Relaxed surfaces of W2ReC3 (P-62c)

Miller indices refer to the conventional cell with roughly a = 5.0 Å, c = 5.6 Å. A slab's termination, or an adsorbate's site, needn't be the most stable one. Unless it was free, the lattice is the bulk crystal's, which may come from another functional.

A (11-20) slab (30 C, 10 Re and 20 W atoms), relaxed in PBEsol with the first 24 atoms held:
60
Lattice="5.609 0 0 0 8.6601 0 0 0 25.5751" pbc="T T F"
W 1.402 0 10.705
W 4.207 0 10.705
W 1.402 2.887 10.705
Re 4.207 2.887 10.705
Re 1.402 5.773 10.705
W 4.207 5.773 10.705
C 0 0 12.376
C 2.804 0 12.376
C 0 2.883 12.37
C 2.804 2.883 12.37
C 0 5.777 12.37
C 2.804 5.777 12.37
Re 1.402 1.443 13.205
W 4.207 1.443 13.205
W 1.402 4.33 13.205
W 4.207 4.33 13.205
W 1.402 7.217 13.205
Re 4.207 7.217 13.205
C 0 1.447 14.87
C 2.804 1.447 14.87
C 0 4.33 14.876
C 2.804 4.33 14.876
C 0 7.213 14.87
C 2.804 7.213 14.87
C 0 0 7.534
C 2.804 0 7.534
C 0.019 2.866 7.549
C 2.785 2.866 7.549
C 2.824 5.794 7.549
C 5.59 5.794 7.549
W 4.207 1.43 8.166
Re 1.402 1.45 8.234
W 1.402 4.325 8.189
W 4.207 4.335 8.189
W 1.402 7.23 8.166
Re 4.207 7.21 8.234
C 0.003 1.45 9.896
C 2.802 1.45 9.896
C 0 4.33 9.886
C 2.804 4.33 9.886
C 2.807 7.21 9.896
C 5.606 7.21 9.896
W 1.402 0 15.709
W 4.207 0 15.709
W 1.402 2.887 15.708
Re 4.207 2.889 15.715
Re 1.402 5.772 15.715
W 4.207 5.773 15.708
C 0 0 17.396
C 2.804 0 17.396
C 2.816 2.886 17.396
C 5.597 2.886 17.396
C 0.012 5.774 17.396
C 2.793 5.774 17.396
Re 1.402 1.444 18.062
W 4.207 1.442 18.148
W 1.402 4.326 18.133
W 4.207 4.334 18.133
W 1.402 7.218 18.148
Re 4.207 7.217 18.062

A (10-10) slab (18 C, 6 Re and 12 W atoms), relaxed in PBEsol:
36
Lattice="4.9999 0 0 0 5.609 0 0 0 26.2936" pbc="T T F"
W 0.077 1.402 7.469
C 1.547 2.811 7.494
Re 0.105 4.207 7.536
C 1.547 5.603 7.494
C 4.159 0.005 8.831
W 2.509 1.402 8.784
C 4.159 2.8 8.831
W 2.515 4.207 8.792
C 1.672 0.001 10.264
Re 4.996 1.402 10.266
C 1.672 2.804 10.264
W 0.003 4.207 10.272
C 4.171 0.001 11.707
W 2.507 1.402 11.695
C 4.171 2.803 11.707
Re 2.51 4.207 11.696
C 1.674 0 13.147
W 0.006 1.402 13.147
C 1.674 2.804 13.147
W 0.006 4.207 13.146
Re 2.51 1.402 14.598
C 4.171 2.806 14.586
W 2.507 4.207 14.599
C 4.171 5.608 14.586
W 0.003 1.402 16.022
C 1.672 2.805 16.03
Re 4.996 4.207 16.028
C 1.672 5.608 16.03
W 2.515 1.402 17.502
C 4.159 2.809 17.462
W 2.509 4.207 17.509
C 4.159 5.604 17.462
C 1.547 0.006 18.8
Re 0.105 1.402 18.757
C 1.547 2.798 18.8
W 0.077 4.207 18.824

A (11-21) slab (30 C, 10 Re and 20 W atoms), relaxed in PBEsol with the first 24 atoms held:
60
Lattice="7.5139 0 0 2.5234 7.0775 0 0 0 25.2074" pbc="T T F"
C 3.635 0.793 10.795
C 1.968 3.158 10.795
C 7.818 5.513 10.801
W 1.477 1.041 10.987
Re 7.327 3.4 10.987
W 5.664 5.76 10.987
C 5.729 2.269 11.937
C 4.061 4.634 11.937
C 9.912 6.989 11.942
Re 5.234 0.158 12.129
W 3.57 2.517 12.129
W 1.907 4.877 12.129
C 1.968 1.387 13.084
C 7.822 3.745 13.079
C 6.155 6.11 13.079
W 7.327 1.634 13.271
W 5.664 3.994 13.271
Re 4 6.353 13.271
C 5.725 0.509 14.22
C 4.061 2.864 14.226
C 2.402 5.221 14.22
W 3.57 0.751 14.412
Re 1.907 3.111 14.412
W 7.757 5.47 14.412
C 1.401 0.978 7.569
C 7.235 3.328 7.562
C 5.582 5.719 7.571
Re 6.931 1.344 7.714
W 5.243 3.698 7.66
W 3.572 6.054 7.662
C 5.311 0.229 8.509
C 3.651 2.57 8.509
C 2.001 4.93 8.52
Re 3.129 0.439 8.682
W 1.509 2.824 8.661
W 7.328 5.174 8.667
C 7.378 1.676 9.693
C 5.716 4.036 9.676
C 4.059 6.386 9.681
W 5.207 1.909 9.856
Re 3.555 4.274 9.881
W 9.399 6.627 9.868
C 7.832 1.998 15.362
C 6.17 4.337 15.362
C 4.502 6.712 15.355
Re 5.661 2.229 15.55
W 4.007 4.595 15.537
W 9.86 6.946 15.541
C 4.056 1.097 16.549
C 2.395 3.447 16.535
C 8.24 5.812 16.53
Re 6.107 6.071 16.649
W 1.911 1.343 16.7
W 7.764 3.71 16.712
C 6.156 2.57 17.547
C 0.308 0.211 17.577
C 4.521 4.966 17.558
W 5.756 0.505 17.742
W 4.094 2.921 17.739
Re 2.446 5.246 17.681

A (21-30) slab (42 C, 14 Re and 28 W atoms), relaxed in PBEsol with the first 32 atoms held:
84
Lattice="5.609 0 0 0 13.2285 0 0 0 26.1988" pbc="T T F"
C 0 4.091 11.19
C 2.804 4.091 11.19
W 1.402 8.504 11.191
Re 4.207 8.504 11.191
C 0 1.261 11.741
C 2.804 1.261 11.741
W 1.402 5.669 11.737
W 4.207 5.669 11.737
Re 1.402 2.835 12.282
W 4.207 2.835 12.282
C 0 11.657 12.28
C 2.804 11.657 12.28
W 1.402 0 12.828
Re 4.207 0 12.828
C 0 8.815 12.827
C 2.804 8.815 12.827
C 0 5.985 13.377
C 2.804 5.985 13.377
W 1.402 10.394 13.373
W 4.207 10.394 13.373
C 0 3.153 13.916
C 2.804 3.153 13.916
Re 1.402 7.559 13.919
W 4.207 7.559 13.919
C 0 0.311 14.463
C 2.804 0.311 14.463
W 1.402 4.724 14.465
Re 4.207 4.724 14.465
W 1.402 1.89 15.01
W 4.207 1.89 15.01
C 0 10.71 15.014
C 2.804 10.71 15.014
C 2.81 10.756 7.569
C 5.604 10.756 7.569
Re 4.207 12.109 8.018
W 1.402 12.156 7.969
C 0.018 7.862 8.089
C 2.786 7.862 8.089
W 1.402 9.379 8.447
W 4.207 9.377 8.475
C 2.806 5.058 8.61
C 5.608 5.058 8.61
Re 1.402 6.6 9.048
W 4.207 6.566 8.966
C 2.82 2.255 9.155
C 5.593 2.255 9.155
W 1.402 3.781 9.496
Re 4.207 3.778 9.58
C 0.004 12.609 9.557
C 2.8 12.609 9.557
W 1.402 0.97 10.071
W 4.207 0.978 10.058
C 2.806 9.762 10.117
C 5.607 9.762 10.117
W 4.207 11.343 10.644
Re 1.402 11.35 10.645
C 0.004 6.934 10.665
C 2.8 6.934 10.665
C 2.805 7.88 15.558
C 5.608 7.88 15.558
Re 1.402 12.285 15.564
W 4.207 12.284 15.558
C 2.813 5.028 16.125
C 5.601 5.028 16.125
W 1.402 9.47 16.099
Re 4.207 9.475 16.105
C 2.81 2.2 16.655
C 5.604 2.2 16.655
W 1.402 6.601 16.681
W 4.207 6.608 16.692
Re 1.402 3.73 17.042
W 4.207 3.745 17.125
C 0.01 12.626 17.205
C 2.795 12.626 17.205
Re 4.207 0.932 17.605
W 1.402 0.958 17.686
C 2.81 9.829 17.742
C 5.603 9.829 17.742
C 0.007 7.134 18.213
C 2.798 7.134 18.213
W 1.402 11.356 18.214
W 4.207 11.352 18.209
Re 1.402 8.51 18.652
W 4.207 8.519 18.726

A (11-22) slab (36 C, 12 Re and 24 W atoms), relaxed in PBEsol with the first 24 atoms held:
72
Lattice="7.5139 0 0 0 8.6601 0 0 0 24.3847" pbc="T T F"
W 7.327 0 11.102
Re 3.57 1.443 11.102
Re 7.327 2.887 11.102
W 3.57 4.33 11.102
W 7.327 5.773 11.102
W 3.57 7.217 11.102
C 5.169 0 11.416
C 1.416 1.447 11.412
C 5.173 2.883 11.412
C 1.412 4.33 11.416
C 5.173 5.777 11.412
C 1.416 7.213 11.412
W 1.907 0 12.968
W 5.664 1.443 12.968
W 1.907 2.887 12.968
W 5.664 4.33 12.968
Re 1.907 5.773 12.968
Re 5.664 7.217 12.968
C 7.262 0 13.282
C 3.509 1.447 13.278
C 7.266 2.883 13.278
C 3.505 4.33 13.282
C 7.266 5.777 13.278
C 3.509 7.213 13.278
W 3.134 0.011 7.441
W 6.891 4.319 7.441
W 3.136 5.764 7.439
W 6.893 7.226 7.439
Re 6.903 1.439 7.488
Re 3.146 2.891 7.488
C 4.734 1.453 7.676
C 0.978 2.877 7.676
C 4.739 4.332 7.672
C 0.986 5.785 7.683
C 4.743 7.205 7.683
C 0.982 8.658 7.672
W 5.221 0.003 9.229
W 1.476 1.445 9.227
W 5.233 2.885 9.227
W 1.464 4.328 9.229
Re 5.224 5.773 9.236
Re 1.467 7.217 9.236
C 6.833 1.443 9.544
C 3.076 2.887 9.544
C 6.834 4.337 9.532
C 3.084 5.779 9.53
C 6.841 7.211 9.53
C 3.077 8.654 9.532
W 4.007 0 14.855
Re 0.235 1.442 14.861
Re 3.992 2.888 14.861
W 0.25 4.33 14.855
W 4.011 5.775 14.851
W 0.254 7.215 14.851
C 1.849 0.014 15.137
C 5.61 1.447 15.147
C 1.853 2.883 15.147
C 5.606 4.316 15.137
C 1.859 5.762 15.123
C 5.616 7.228 15.123
Re 6.135 5.786 16.626
Re 2.378 7.204 16.626
W 2.376 1.42 16.702
W 6.133 2.91 16.702
W 2.386 4.368 16.681
W 6.143 8.622 16.681
C 0.109 1.442 16.954
C 3.866 2.888 16.954
C 0.104 4.375 16.971
C 3.906 5.815 16.961
C 0.149 7.175 16.961
C 3.861 8.616 16.971

A (21-31) slab (42 C, 14 Re and 28 W atoms), relaxed in PBEsol with the first 32 atoms held:
84
Lattice="7.5139 0 0 -0.8036 10.2865 0 0 0 26.1329" pbc="T T F"
C 5.729 3.817 11.037
W 3.57 4.102 11.169
C 6.155 7.816 11.298
Re 4 8.095 11.431
C 7.388 1.519 11.566
Re 5.234 1.802 11.693
C 0.308 5.51 11.823
W 5.664 5.795 11.955
C 0.734 9.508 12.083
W 6.094 9.788 12.217
C 1.968 3.212 12.351
W -0.187 3.494 12.479
C 2.402 7.203 12.608
W 0.243 7.487 12.74
C 3.631 0.915 12.869
Re 1.477 1.194 13.002
C 4.061 4.905 13.137
Re 1.907 5.187 13.264
C 4.495 8.895 13.394
W 2.337 9.18 13.526
C 5.725 2.607 13.654
W 3.57 2.887 13.788
C 6.155 6.598 13.922
W 4 6.88 14.05
C 7.392 0.302 14.179
W 5.234 0.586 14.311
C 0.304 4.3 14.44
Re 5.664 4.58 14.573
C 0.734 8.29 14.708
Re 6.094 8.573 14.835
C 1.972 1.994 14.965
W 7.327 2.279 15.097
C 2.169 9.593 7.657
C 3.888 7.225 8.099
W 1.931 7.666 8.105
C 5.172 1.033 8.341
Re 3.192 1.108 8.364
C 5.617 4.986 8.594
Re 3.629 5.307 8.682
C 6.12 9.003 8.837
W 4.037 9.256 8.819
C -0.199 2.754 9.11
W 5.242 2.984 9.089
C 0.333 6.745 9.193
W 5.704 6.996 9.3
C 1.572 0.45 9.542
W 6.912 0.691 9.573
C 2.012 4.46 9.709
Re -0.193 4.681 9.829
C 2.377 8.415 10.015
Re 0.227 8.703 10.139
C 3.63 2.141 10.256
W 1.47 2.422 10.356
C 4.058 6.128 10.541
W 1.89 6.393 10.642
C 4.507 10.121 10.782
W 3.135 0.115 10.906
C 2.404 5.996 15.22
W 0.245 6.277 15.36
C 2.84 9.98 15.487
W 0.676 10.27 15.62
C 4.077 3.691 15.774
W 1.915 3.991 15.861
C 4.499 7.699 15.995
Re 2.326 7.973 16.132
C 5.696 1.379 16.326
Re 3.555 1.676 16.376
C 6.142 5.38 16.547
W 3.996 5.673 16.695
C 6.569 9.37 16.85
W 4.433 9.663 16.954
C 0.322 3.096 17.096
W 5.706 3.361 17.142
C 0.758 7.104 17.374
C 2.008 0.814 17.534
W 6.098 7.347 17.456
Re 7.425 1.08 17.564
C 2.373 4.811 17.827
Re 0.329 5.078 17.814
C 2.777 8.794 17.989
W 0.746 9.105 18.164
W 1.931 2.776 18.322
C 4.433 6.919 18.507
W 2.446 6.816 18.658
